Relaxed structures from a DFT study of Au on Pd's site in free-standing monolayer PdS2 (pentagonal)

They can include metastable forms and reference structures, such as a clean host or a free molecule. Learned potentials proposed many of the starting structures, and made any amorphous part.

A slab (AuPd23S48, charge +2, net moment 1 μB), relaxed in r2SCAN+rVV10:
72
Lattice="16.2222 11.0517 0 -16.2222 11.0517 0 0 0 17" pbc="T T F"
S 2.686 4 7.828
S -1.136 6.756 7.849
S -13.551 9.461 7.827
S -11.889 12.276 7.813
S -1.139 1.24 7.851
S -2.726 3.994 7.879
S -6.538 6.751 7.872
S 4.27 6.762 7.852
S 9.68 6.761 7.889
S -8.134 9.519 7.855
S -2.724 9.526 7.87
S 2.682 9.522 7.865
S 8.085 9.516 7.891
S 13.482 9.508 7.87
S -6.54 12.283 7.87
S -1.128 12.281 7.879
S 4.274 12.284 7.888
S 9.681 12.283 7.894
S -8.131 15.047 7.855
S -2.723 15.047 7.876
S 2.679 15.039 7.891
S 8.086 15.039 7.898
S -1.125 17.804 7.882
S 4.289 17.782 7.862
Pd -0.579 3.392 8.514
Pd 4.834 3.383 8.481
Pd -8.689 6.143 8.521
Pd -3.282 6.148 8.515
Pd 2.119 6.15 8.497
Pd 7.53 6.144 8.509
Pd -11.392 8.898 8.491
Pd -5.987 8.906 8.507
Pd -0.576 8.908 8.502
Pd 4.828 8.909 8.522
Pd 10.237 8.909 8.533
Au -14.095 11.67 8.487
Pd -8.69 11.675 8.502
Pd -3.28 11.674 8.519
Pd 2.125 11.671 8.528
Pd 7.531 11.667 8.532
Pd 12.94 11.666 8.517
Pd -5.984 14.434 8.51
Pd -0.577 14.434 8.526
Pd 4.828 14.434 8.547
Pd 10.238 14.435 8.532
Pd -3.278 17.197 8.527
Pd 2.133 17.193 8.528
Pd -0.583 19.96 8.521
S 5.374 5.533 9.143
S -9.248 8.3 9.144
S -3.836 8.301 9.147
S -10.84 11.052 9.148
S -5.432 11.059 9.149
S -9.237 13.832 9.148
S -3.832 2.771 9.171
S 1.582 2.822 9.16
S -5.432 5.539 9.165
S -0.035 5.554 9.161
S 1.572 8.299 9.154
S 6.974 8.292 9.169
S -0.023 11.057 9.168
S 5.379 11.06 9.176
S 10.796 11.06 9.168
S 16.148 11.067 9.173
S -3.834 13.827 9.158
S 1.569 13.823 9.187
S 6.977 13.818 9.18
S -5.428 16.582 9.156
S -0.017 16.586 9.18
S 5.387 16.59 9.186
S -3.834 19.348 9.177
S 1.567 19.35 9.173

A slab (AuPd23S48, charge +1), relaxed in r2SCAN+rVV10:
72
Lattice="16.2222 11.0517 0 -16.2222 11.0517 0 0 0 17" pbc="T T F"
S 2.689 3.999 7.829
S -6.538 6.75 7.844
S -1.142 6.76 7.823
S 4.27 6.76 7.836
S -13.55 9.463 7.837
S -8.133 9.523 7.839
S -2.729 9.524 7.831
S 2.685 9.523 7.835
S -11.89 12.276 7.825
S -6.538 12.279 7.846
S -1.134 12.285 7.846
S -8.127 15.052 7.835
S -1.142 1.241 7.851
S -2.729 3.989 7.861
S 9.683 6.76 7.861
S 8.089 9.518 7.856
S 13.478 9.502 7.87
S 4.278 12.283 7.856
S 9.683 12.283 7.86
S -2.73 15.044 7.854
S 2.679 15.041 7.868
S 8.088 15.041 7.866
S -1.13 17.807 7.876
S 4.291 17.782 7.856
Pd -0.581 3.394 8.508
Pd 4.837 3.383 8.48
Pd -8.685 6.143 8.506
Pd -3.285 6.147 8.489
Pd 7.532 6.148 8.494
Pd 2.118 6.151 8.483
Pd -11.39 8.896 8.488
Pd -5.986 8.906 8.486
Pd -0.58 8.911 8.475
Pd 4.831 8.909 8.493
Pd 10.235 8.909 8.517
Au -14.096 11.671 8.497
Pd -8.686 11.677 8.497
Pd -3.283 11.673 8.492
Pd 2.125 11.671 8.497
Pd 7.534 11.669 8.508
Pd 12.937 11.664 8.508
Pd -5.984 14.433 8.494
Pd -0.581 14.434 8.506
Pd 4.83 14.432 8.518
Pd 10.238 14.436 8.511
Pd -3.282 17.194 8.516
Pd 2.133 17.192 8.517
Pd -0.587 19.959 8.526
S 5.379 5.536 9.131
S -0.041 5.56 9.141
S -9.243 8.3 9.135
S -3.836 8.301 9.128
S 1.571 8.303 9.127
S -10.831 11.048 9.149
S -5.431 11.057 9.142
S -0.026 11.059 9.138
S -9.229 13.838 9.139
S -3.837 13.823 9.15
S -3.838 2.769 9.16
S 1.578 2.825 9.16
S -5.432 5.541 9.152
S 6.979 8.299 9.151
S 5.383 11.058 9.151
S 10.789 11.064 9.16
S 16.143 11.068 9.175
S 1.567 13.819 9.159
S 6.98 13.819 9.164
S -5.432 16.582 9.153
S -0.019 16.582 9.167
S 5.394 16.582 9.172
S -3.844 19.342 9.177
S 1.563 19.344 9.173

A slab (AuPd23S48, charge +1, net moment 2 μB), relaxed in r2SCAN+rVV10:
72
Lattice="16.2222 11.0517 0 -16.2222 11.0517 0 0 0 17" pbc="T T F"
S -11.861 12.318 7.68
S -6.532 6.74 7.829
S -13.568 9.431 7.756
S -8.126 9.512 7.762
S -2.725 9.515 7.809
S -6.519 12.29 7.763
S -1.125 12.282 7.812
S 2.682 15.024 7.847
S -8.128 15.066 7.81
S -2.725 15.052 7.82
S 4.276 17.78 7.832
S -2.726 3.976 7.932
S 2.664 4.011 7.87
S -1.139 6.749 7.851
S 4.282 6.766 7.867
S 9.684 6.768 7.869
S 2.687 9.521 7.856
S 8.084 9.524 7.912
S 13.478 9.522 7.934
S 4.283 12.281 7.886
S 9.685 12.276 7.931
S 8.09 15.032 7.889
S -1.134 17.811 7.859
S -1.142 1.22 8.011
Pd 4.844 3.391 8.448
Pd -11.396 8.894 8.403
Pd -5.985 8.906 8.438
Pd -8.668 11.667 8.396
Pd -3.278 11.67 8.442
Pd -5.981 14.436 8.449
Pd -8.685 6.143 8.482
Pd -3.286 6.147 8.51
Pd 7.536 6.149 8.506
Pd 2.132 6.168 8.507
Pd -0.58 8.91 8.471
Pd 4.831 8.91 8.532
Au -14.097 11.671 8.498
Pd 2.125 11.671 8.5
Pd -0.58 14.432 8.472
Pd 4.831 14.431 8.526
Pd -3.285 17.193 8.502
Pd 2.119 17.174 8.493
Pd -0.576 3.395 8.591
Pd 10.231 8.906 8.557
Pd 7.529 11.672 8.558
Pd 12.919 11.674 8.604
Pd 10.235 14.436 8.557
Pd -0.593 19.951 8.556
S -10.83 11.068 8.987
S 5.384 5.53 9.148
S -9.245 8.314 9.062
S -3.839 8.308 9.105
S -5.434 11.064 9.068
S -0.033 11.06 9.113
S -9.228 13.819 9.072
S -3.833 13.817 9.092
S 1.565 13.82 9.144
S -5.433 16.574 9.139
S -0.029 16.575 9.137
S 5.391 16.593 9.143
S 1.588 19.332 9.13
S -3.846 2.78 9.234
S 1.596 2.859 9.241
S -5.439 5.55 9.163
S -0.026 5.561 9.162
S 1.568 8.317 9.152
S 6.975 8.291 9.186
S 5.375 11.061 9.188
S 10.77 11.053 9.239
S 6.976 13.828 9.187
S -3.844 19.328 9.197
S 16.113 11.025 9.32

A slab (AuPd23S48, net moment 1 μB), relaxed in r2SCAN+rVV10:
72
Lattice="16.2222 11.0517 0 -16.2222 11.0517 0 0 0 17" pbc="T T F"
S -11.862 12.314 7.674
S -6.533 6.743 7.835
S -13.567 9.43 7.759
S -8.121 9.51 7.768
S -2.727 9.517 7.82
S -6.518 12.288 7.782
S -1.13 12.284 7.826
S -2.727 15.049 7.835
S -8.122 15.062 7.808
S 4.275 17.774 7.831
S -2.725 3.976 7.924
S 2.666 4.012 7.869
S -1.143 6.754 7.851
S 4.28 6.762 7.858
S 9.685 6.765 7.866
S 2.687 9.524 7.858
S 8.087 9.521 7.893
S 13.48 9.519 7.932
S 4.282 12.278 7.879
S 9.683 12.278 7.916
S 2.683 15.025 7.855
S 8.091 15.033 7.879
S -1.137 17.812 7.868
S -1.141 1.221 8.007
Pd 4.844 3.39 8.443
Pd -11.396 8.892 8.4
Pd -8.669 11.667 8.404
Pd -8.685 6.143 8.485
Pd -3.287 6.146 8.513
Pd 7.537 6.148 8.501
Pd 2.131 6.167 8.504
Pd -5.984 8.905 8.454
Pd -0.582 8.912 8.483
Pd 4.832 8.909 8.522
Pd 10.231 8.906 8.55
Au -14.097 11.67 8.497
Pd -3.279 11.671 8.465
Pd 2.125 11.67 8.504
Pd 7.53 11.67 8.545
Pd -5.98 14.435 8.464
Pd -0.581 14.433 8.489
Pd 4.833 14.429 8.522
Pd 10.235 14.436 8.55
Pd -3.286 17.193 8.512
Pd 2.119 17.174 8.5
Pd -0.577 3.397 8.593
Pd 12.919 11.674 8.599
Pd -0.593 19.952 8.566
S -10.832 11.066 8.99
S 5.387 5.528 9.144
S -9.248 8.313 9.071
S -3.84 8.307 9.125
S -5.433 11.062 9.093
S -0.031 11.062 9.13
S -9.23 13.82 9.077
S -3.836 13.819 9.121
S -5.434 16.576 9.149
S 5.393 16.589 9.148
S 1.587 19.331 9.133
S -3.848 2.78 9.232
S 1.593 2.857 9.236
S -5.438 5.547 9.166
S -0.026 5.565 9.166
S 1.567 8.315 9.15
S 6.977 8.292 9.179
S 5.38 11.058 9.184
S 10.77 11.054 9.228
S 1.564 13.818 9.151
S 6.977 13.826 9.186
S -0.028 16.579 9.152
S -3.849 19.331 9.205
S 16.113 11.03 9.326

A slab (AuPd23S48, charge +1), relaxed in HSE06:
72
Lattice="16.2796 11.0471 0 -16.2796 11.0471 0 0 0 17" pbc="T T F"
S -1.151 1.245 7.86
S -2.728 3.989 7.883
S 2.708 3.998 7.858
S -6.567 6.747 7.864
S -1.153 6.758 7.861
S 4.275 6.753 7.866
S 9.708 6.754 7.871
S -13.595 9.466 7.852
S -8.155 9.52 7.864
S -2.731 9.517 7.867
S 2.699 9.514 7.866
S 8.123 9.511 7.866
S 13.534 9.497 7.871
S -11.946 12.266 7.856
S -6.57 12.271 7.874
S -1.146 12.276 7.872
S 4.284 12.273 7.868
S 9.71 12.278 7.865
S -8.15 15.043 7.856
S -2.734 15.033 7.868
S 2.694 15.032 7.871
S 8.124 15.034 7.874
S -1.141 17.799 7.878
S 4.301 17.775 7.858
Pd -0.583 3.393 8.516
Pd 4.856 3.382 8.491
Pd -8.717 6.139 8.499
Pd -3.298 6.145 8.502
Pd 2.124 6.148 8.501
Pd 7.559 6.145 8.496
Pd -11.432 8.891 8.484
Pd -6.008 8.902 8.497
Pd -0.581 8.907 8.498
Pd 4.848 8.905 8.5
Pd 10.271 8.905 8.504
Au -14.147 11.666 8.5
Pd -8.717 11.672 8.508
Pd -3.295 11.668 8.504
Pd 2.133 11.666 8.501
Pd 7.561 11.664 8.498
Pd 12.982 11.659 8.493
Pd -6.006 14.426 8.496
Pd -0.583 14.427 8.502
Pd 4.847 14.424 8.503
Pd 10.273 14.429 8.504
Pd -3.294 17.187 8.504
Pd 2.141 17.184 8.499
Pd -0.591 19.949 8.51
S -3.859 2.765 9.137
S 1.581 2.818 9.148
S -5.447 5.537 9.137
S 5.407 5.533 9.123
S -0.036 5.556 9.142
S -9.287 8.295 9.117
S -3.859 8.297 9.127
S 1.571 8.3 9.13
S 7 8.298 9.133
S -10.864 11.039 9.14
S -5.444 11.053 9.136
S -0.019 11.059 9.134
S 5.411 11.056 9.13
S 10.836 11.06 9.127
S 16.211 11.066 9.144
S -9.268 13.835 9.129
S -3.858 13.82 9.135
S 1.566 13.817 9.135
S 6.996 13.815 9.134
S -5.443 16.578 9.129
S -0.01 16.578 9.135
S 5.418 16.574 9.139
S -3.864 19.335 9.144
S 1.557 19.334 9.143

A slab (AuPd23S48, charge -1), relaxed in r2SCAN+rVV10:
72
Lattice="16.2222 11.0517 0 -16.2222 11.0517 0 0 0 17" pbc="T T F"
S -11.616 12.375 7.127
S -8.084 9.507 7.615
S 2.646 3.966 7.734
S -6.447 12.301 7.652
S -8.071 15.082 7.668
S -6.519 6.73 7.822
S 4.285 6.757 7.75
S 9.709 6.78 7.849
S -13.661 9.502 7.814
S -2.707 9.504 7.837
S 2.673 9.529 7.822
S 4.209 17.818 7.838
S -1.137 6.714 7.917
S 8.086 9.537 7.888
S -1.109 12.295 7.864
S 4.267 12.302 7.882
S 8.097 15.037 7.899
S -2.701 15.074 7.892
S 2.659 15.061 7.914
S 9.681 12.279 8.006
S -1.137 17.85 8.003
S -2.702 3.933 8.114
S 13.468 9.526 8.127
Pd 4.878 3.382 8.171
Pd -8.613 11.674 8.196
Pd -11.429 8.953 8.265
S -1.144 1.124 8.399
Pd 2.154 6.131 8.422
Pd 7.546 6.146 8.403
Pd -8.694 6.165 8.433
Pd -5.974 8.904 8.392
Pd -5.955 14.441 8.396
Pd -0.568 8.889 8.502
Pd 4.821 8.902 8.455
Au -14.091 11.671 8.498
Pd -3.261 11.667 8.46
Pd 2.125 11.672 8.514
Pd 4.818 14.456 8.527
Pd -3.278 6.129 8.596
Pd 10.205 8.904 8.609
S -10.83 11.171 8.608
Pd 7.511 11.679 8.561
Pd -0.571 14.443 8.564
Pd 10.224 14.441 8.634
Pd -3.295 17.199 8.601
Pd 2.096 17.213 8.598
Pd -0.544 3.341 8.751
Pd 12.864 11.671 8.816
Pd -0.625 19.964 8.832
S -9.272 8.364 8.909
S -9.216 13.822 8.878
S 5.389 5.494 9.005
S -5.433 11.068 9.013
S -3.848 8.31 9.132
S 1.592 8.281 9.112
S 6.953 8.27 9.117
S -0.018 11.043 9.146
S -3.838 13.811 9.123
S 5.386 16.632 9.111
S 1.689 2.784 9.19
S 0.043 5.524 9.185
S -5.453 5.563 9.209
S 5.36 11.047 9.16
S 1.575 13.816 9.205
S 6.957 13.84 9.192
S -5.459 16.567 9.152
S -0.037 16.589 9.265
S -3.9 19.315 9.333
S 1.604 19.379 9.276
S -3.888 2.784 9.406
S 10.698 11.042 9.36
S 15.873 10.972 9.873

A slab (AuPd23S48, charge -1, net moment 2 μB), relaxed in r2SCAN+rVV10:
72
Lattice="16.2222 11.0517 0 -16.2222 11.0517 0 0 0 17" pbc="T T F"
S -11.853 12.315 7.683
S -13.56 9.432 7.757
S -8.111 9.51 7.796
S -6.505 12.295 7.803
S -1.127 12.276 7.816
S 2.69 15.017 7.842
S -2.738 15.051 7.846
S -1.139 17.808 7.838
S 4.282 17.769 7.813
S 2.671 4.008 7.897
S -6.52 6.747 7.865
S -1.139 6.749 7.874
S 4.287 6.761 7.885
S 9.693 6.771 7.893
S -2.735 9.516 7.857
S 2.692 9.515 7.878
S 8.091 9.524 7.932
S 13.465 9.528 7.943
S 4.289 12.271 7.882
S 9.692 12.283 7.949
S 8.099 15.033 7.906
S -8.118 15.064 7.851
S -1.14 1.223 8.014
S -2.736 3.983 7.97
Pd -11.388 8.89 8.4
Pd -8.664 11.673 8.42
Pd 4.85 3.391 8.469
Pd -8.683 6.149 8.497
Pd 2.134 6.164 8.527
Pd 7.54 6.157 8.532
Pd -5.977 8.912 8.49
Pd -0.59 8.906 8.507
Pd 4.837 8.91 8.548
Au -14.094 11.667 8.497
Pd -3.28 11.672 8.482
Pd 2.128 11.666 8.501
Pd -5.973 14.443 8.495
Pd -0.589 14.425 8.478
Pd 4.839 14.427 8.522
Pd -3.289 17.196 8.516
Pd 2.122 17.168 8.469
Pd -0.586 3.39 8.624
Pd -3.29 6.15 8.554
Pd 10.235 8.912 8.583
Pd 7.531 11.679 8.571
Pd 12.915 11.678 8.624
Pd 10.238 14.441 8.59
Pd -0.605 19.943 8.553
S -10.825 11.062 8.979
S -9.23 8.314 9.102
S -5.43 11.071 9.121
S -0.032 11.067 9.127
S -9.211 13.819 9.125
S -3.829 13.822 9.145
S 1.566 13.818 9.131
S -0.03 16.581 9.118
S 5.391 16.588 9.13
S 1.586 19.324 9.104
S 1.598 2.849 9.247
S 5.393 5.53 9.16
S -5.439 5.554 9.207
S -0.024 5.567 9.189
S -3.838 8.312 9.173
S 1.569 8.314 9.167
S 6.991 8.297 9.225
S 5.38 11.062 9.191
S 6.989 13.833 9.217
S -5.428 16.584 9.177
S -3.843 19.333 9.224
S -3.848 2.782 9.278
S 16.112 11.025 9.317
S 10.772 11.059 9.265

A slab (AuPd23S48, charge -2, net moment 1 μB), relaxed in r2SCAN+rVV10:
72
Lattice="16.2222 11.0517 0 -16.2222 11.0517 0 0 0 17" pbc="T T F"
S -11.836 12.489 7.318
S -0.169 1.425 7.432
Au -14.115 11.985 7.451
S -13.646 9.452 7.552
S -8.112 9.498 7.634
S -6.512 6.686 7.809
S -6.511 12.278 7.752
S -2.557 3.904 7.917
S -2.653 9.495 7.92
S -2.712 15.006 7.938
S -8.134 15.081 7.889
S -1.174 17.775 7.942
S 4.195 17.78 7.863
S 9.651 6.746 8.046
S 13.305 9.41 7.955
S 8.122 15.012 8.023
S -1.03 6.743 8.082
S 9.677 12.228 8.055
S -1.088 12.281 8.055
S 2.653 15.043 8.117
S 2.615 4.076 8.189
S 4.257 6.797 8.225
Pd -11.466 8.932 8.216
S 8.049 9.514 8.18
Pd -8.697 11.657 8.246
S 2.669 9.547 8.286
S 4.262 12.284 8.253
Pd -5.981 8.872 8.385
Pd -0.733 19.982 8.429
Pd 4.821 3.423 8.486
Pd -3.203 6.093 8.522
Pd -8.687 6.155 8.476
Pd -3.268 11.636 8.546
Pd -5.993 14.406 8.512
Pd 10.307 14.386 8.602
Pd -3.314 17.132 8.619
Pd 2.051 17.238 8.613
Pd -0.362 3.432 8.661
Pd 7.511 6.126 8.71
S -10.932 11.126 8.66
Pd -0.588 14.447 8.7
Pd 4.827 14.466 8.746
Pd -0.568 8.92 8.762
Pd 10.203 8.875 8.76
Pd 13.012 11.482 8.848
Pd 7.523 11.685 8.8
Pd 2.139 6.217 8.898
S -9.304 8.357 8.911
Pd 4.828 8.924 8.91
Pd 2.107 11.703 8.88
S 15.362 11.256 8.98
S -9.264 13.75 9.028
S 1.505 19.483 9.01
S -5.375 5.51 9.12
S -3.848 8.249 9.102
S -5.457 11.022 9.052
S -3.685 2.725 9.237
S -3.857 13.772 9.187
S 5.384 16.673 9.196
S -5.462 16.519 9.272
S -0.067 16.635 9.305
S -3.874 19.239 9.334
S 5.385 5.478 9.402
S -0.065 11.08 9.433
S 10.782 11.051 9.357
S 6.994 13.871 9.361
S -0.041 5.563 9.5
S 6.977 8.259 9.467
S 1.54 13.872 9.454
S 1.543 8.35 9.589
S 5.394 11.091 9.55
S 1.703 2.985 9.682

A slab (AuPd23S48, charge -2, net moment 1 μB), relaxed in r2SCAN+rVV10:
72
Lattice="16.2222 11.0517 0 -16.2222 11.0517 0 0 0 17" pbc="T T F"
S -11.657 12.369 6.968
S -8.076 9.482 7.504
S -8.058 15.095 7.54
S -6.431 12.302 7.55
S 2.607 3.964 7.678
S 4.269 6.757 7.658
S -6.51 6.713 7.832
S 9.723 6.799 7.845
S -13.706 9.498 7.801
S -2.695 9.502 7.844
S 2.657 9.537 7.789
S 4.189 17.808 7.807
S 8.099 9.54 7.904
S -1.092 12.308 7.866
S 4.264 12.301 7.866
S 8.103 15.02 7.936
S -2.686 15.091 7.914
S 2.64 15.064 7.92
Pd 4.853 3.371 8.023
S -1.131 6.707 7.952
Pd -8.611 11.666 8.036
S 9.695 12.277 8.108
S -1.124 17.874 8.09
S -2.693 3.923 8.25
Pd -11.456 8.948 8.174
Pd 7.547 6.142 8.319
Pd -5.971 8.906 8.341
S 13.48 9.538 8.294
Pd -5.953 14.443 8.317
Pd 2.153 6.129 8.386
Pd -8.698 6.162 8.41
Pd 4.806 8.888 8.403
S -10.835 11.174 8.435
Pd -3.257 11.676 8.434
Pd -0.558 8.892 8.51
Au -14.096 11.67 8.486
Pd 2.123 11.672 8.508
Pd 4.801 14.449 8.528
S -1.135 1.119 8.564
Pd 7.507 11.673 8.588
Pd -0.563 14.451 8.595
Pd -3.295 17.206 8.648
Pd 2.094 17.213 8.621
Pd -3.275 6.137 8.654
Pd 10.211 8.906 8.669
S -9.228 13.813 8.691
Pd 10.23 14.447 8.723
Pd -0.521 3.343 8.846
S -9.283 8.378 8.803
S 5.381 5.471 8.878
S -5.442 11.079 8.923
Pd 12.864 11.678 8.973
Pd -0.607 19.97 8.963
S -3.845 8.33 9.14
S 1.607 8.28 9.095
S 6.94 8.251 9.071
S 5.344 11.03 9.134
S -3.843 13.814 9.102
S -5.47 16.553 9.12
S 5.376 16.64 9.084
S 1.727 2.783 9.187
S 0.067 5.534 9.221
S -5.456 5.582 9.244
S -0.016 11.046 9.154
S 1.581 13.811 9.224
S 6.942 13.84 9.209
S -0.028 16.588 9.33
S 1.635 19.382 9.321
S -3.906 19.297 9.443
S -3.884 2.799 9.55
S 10.688 11.035 9.459
S 15.903 10.967 10.032

A slab (AuPd23S48, net moment 1 μB), relaxed in HSE06:
72
Lattice="16.2796 11.0471 0 -16.2796 11.0471 0 0 0 17" pbc="T T F"
S -11.907 12.316 7.697
S -13.598 9.423 7.764
S -8.141 9.506 7.785
S -2.725 9.509 7.839
S -6.546 12.282 7.795
S -1.136 12.274 7.832
S -2.727 15.041 7.83
S -8.143 15.057 7.828
S 4.287 17.77 7.837
S -2.725 3.976 7.946
S 2.686 4.014 7.901
S -6.56 6.74 7.852
S -1.148 6.75 7.881
S 4.29 6.759 7.894
S 9.711 6.761 7.877
S 2.706 9.516 7.884
S 8.122 9.517 7.911
S 13.536 9.52 7.936
S 4.292 12.27 7.89
S 9.711 12.273 7.929
S 2.704 15.018 7.853
S 8.129 15.027 7.891
S -1.146 17.803 7.854
S -1.153 1.223 8.025
Pd -11.43 8.888 8.397
Pd -8.696 11.663 8.402
Pd 4.867 3.393 8.454
Pd -8.713 6.142 8.481
Pd -3.295 6.144 8.521
Pd 7.565 6.147 8.507
Pd 2.141 6.167 8.522
Pd -6.001 8.903 8.451
Pd -0.58 8.909 8.49
Pd 4.852 8.907 8.531
Pd 10.268 8.902 8.542
Au -14.144 11.667 8.501
Pd -3.287 11.665 8.454
Pd 2.136 11.667 8.5
Pd 7.558 11.668 8.544
Pd -5.997 14.43 8.454
Pd -0.581 14.426 8.467
Pd 4.851 14.423 8.51
Pd 10.273 14.43 8.549
Pd -3.294 17.186 8.489
Pd 2.13 17.166 8.478
Pd -0.596 19.94 8.545
Pd -0.578 3.398 8.604
Pd 12.967 11.67 8.597
S -10.855 11.063 8.975
S -5.448 5.546 9.149
S 5.418 5.53 9.144
S -9.283 8.31 9.055
S -3.858 8.306 9.11
S 1.567 8.315 9.147
S -5.44 11.06 9.07
S -0.021 11.063 9.109
S -9.265 13.814 9.061
S -3.851 13.816 9.086
S 1.565 13.817 9.115
S -5.44 16.572 9.119
S -0.019 16.574 9.104
S 5.419 16.582 9.12
S 1.585 19.319 9.099
S -3.868 2.779 9.216
S 1.59 2.863 9.237
S -0.016 5.563 9.164
S 6.998 8.292 9.167
S 5.407 11.059 9.167
S 10.817 11.05 9.203
S 6.996 13.824 9.162
S -3.866 19.323 9.169
S 16.178 11.017 9.303

A slab (AuPd23S48, charge -1), relaxed in HSE06:
72
Lattice="16.2796 11.0471 0 -16.2796 11.0471 0 0 0 17" pbc="T T F"
S -11.654 12.378 7.125
S -8.107 9.497 7.63
S 2.662 3.967 7.741
S -6.476 12.294 7.665
S -8.092 15.078 7.694
S -6.553 6.725 7.83
S 4.298 6.754 7.78
S -13.691 9.488 7.831
S -2.71 9.496 7.833
S 2.693 9.522 7.838
S -1.146 6.709 7.906
S 9.732 6.773 7.871
S 8.117 9.529 7.917
S -1.119 12.285 7.857
S 4.278 12.294 7.899
S 8.129 15.029 7.912
S -2.704 15.063 7.888
S 2.681 15.054 7.919
S 4.222 17.811 7.862
S 9.703 12.27 8.02
S -1.149 17.838 7.998
S -2.709 3.928 8.106
Pd 4.9 3.383 8.164
S 13.525 9.523 8.151
Pd -8.643 11.666 8.19
Pd -11.463 8.949 8.272
S -1.161 1.115 8.412
Pd 2.161 6.128 8.415
Pd 7.572 6.143 8.42
Pd -8.726 6.162 8.432
Pd -5.993 8.898 8.382
Pd -3.27 11.658 8.442
Pd -5.975 14.433 8.395
Pd -0.571 8.882 8.481
Pd 4.837 8.899 8.467
Au -14.146 11.666 8.499
Pd 2.133 11.666 8.504
Pd -0.572 14.433 8.539
Pd 4.836 14.45 8.526
Pd -3.288 6.123 8.573
Pd 10.241 8.899 8.608
S -10.853 11.17 8.588
Pd 7.535 11.674 8.565
Pd 10.259 14.433 8.623
Pd -3.306 17.189 8.583
Pd 2.104 17.203 8.588
Pd -0.551 3.335 8.729
Pd 12.909 11.665 8.812
S -9.259 13.809 8.85
Pd -0.634 19.948 8.837
S -9.305 8.357 8.896
S 5.415 5.493 9.005
S -5.438 11.062 8.985
S 0.044 5.52 9.141
S -3.864 8.303 9.094
S 1.585 8.277 9.087
S 6.97 8.268 9.116
S -0.012 11.038 9.109
S -3.852 13.803 9.088
S -5.466 16.559 9.133
S 5.411 16.624 9.099
S 1.677 2.796 9.169
S -5.461 5.559 9.175
S 5.384 11.047 9.15
S 1.572 13.811 9.169
S 6.975 13.836 9.174
S -0.032 16.578 9.224
S 10.743 11.038 9.338
S -3.922 19.301 9.308
S 1.604 19.365 9.26
S -3.907 2.787 9.373
S 15.92 10.954 9.875

A slab (AuPd23S48, charge +1), relaxed in rev-vdW-DF2:
72
Lattice="16.3053 11.1023 0 -16.3053 11.1023 0 0 0 17" pbc="T T F"
S -1.152 1.249 7.844
S 2.705 4.021 7.82
S -6.576 6.783 7.833
S -1.152 6.795 7.811
S 4.29 6.793 7.827
S -13.615 9.504 7.825
S -8.172 9.568 7.83
S -2.741 9.57 7.82
S 2.702 9.569 7.826
S 8.133 9.564 7.847
S -11.948 12.336 7.813
S -6.574 12.338 7.837
S -1.143 12.344 7.836
S 4.296 12.34 7.847
S -8.165 15.123 7.826
S -2.741 15.115 7.845
S 4.31 17.864 7.847
S -2.741 4.01 7.851
S 9.729 6.793 7.851
S 13.549 9.548 7.86
S 9.728 12.342 7.85
S 2.697 15.11 7.859
S 8.131 15.111 7.857
S -1.139 17.89 7.866
Pd -0.585 3.409 8.508
Pd 4.862 3.398 8.48
Pd -8.731 6.17 8.506
Pd -3.303 6.175 8.487
Pd 2.129 6.179 8.481
Pd 7.571 6.175 8.495
Pd -11.448 8.936 8.488
Pd -6.018 8.946 8.486
Pd 4.855 8.949 8.494
Pd 10.287 8.95 8.516
Pd -0.583 8.951 8.474
Au -14.17 11.724 8.5
Pd -8.73 11.73 8.497
Pd -3.3 11.726 8.491
Pd 2.136 11.724 8.496
Pd 7.572 11.721 8.508
Pd 13.002 11.718 8.507
Pd -6.015 14.498 8.494
Pd -0.583 14.499 8.506
Pd 4.855 14.497 8.519
Pd 10.289 14.502 8.51
Pd -3.299 17.273 8.515
Pd 2.143 17.269 8.516
Pd -0.59 20.049 8.524
S -0.039 5.585 9.147
S 5.41 5.558 9.14
S -9.293 8.334 9.145
S -3.859 8.336 9.136
S 1.575 8.338 9.135
S -0.024 11.107 9.147
S -9.278 13.899 9.148
S -3.862 2.779 9.168
S 1.581 2.842 9.172
S -5.458 5.564 9.16
S 7.012 8.334 9.161
S -10.882 11.096 9.156
S -5.455 11.105 9.15
S 5.414 11.105 9.16
S 10.846 11.111 9.168
S 16.22 11.112 9.189
S -3.86 13.883 9.159
S 1.571 13.878 9.168
S 7.012 13.879 9.174
S -5.457 16.655 9.161
S -0.016 16.654 9.175
S 5.424 16.653 9.182
S -3.867 19.428 9.184
S 1.568 19.427 9.179
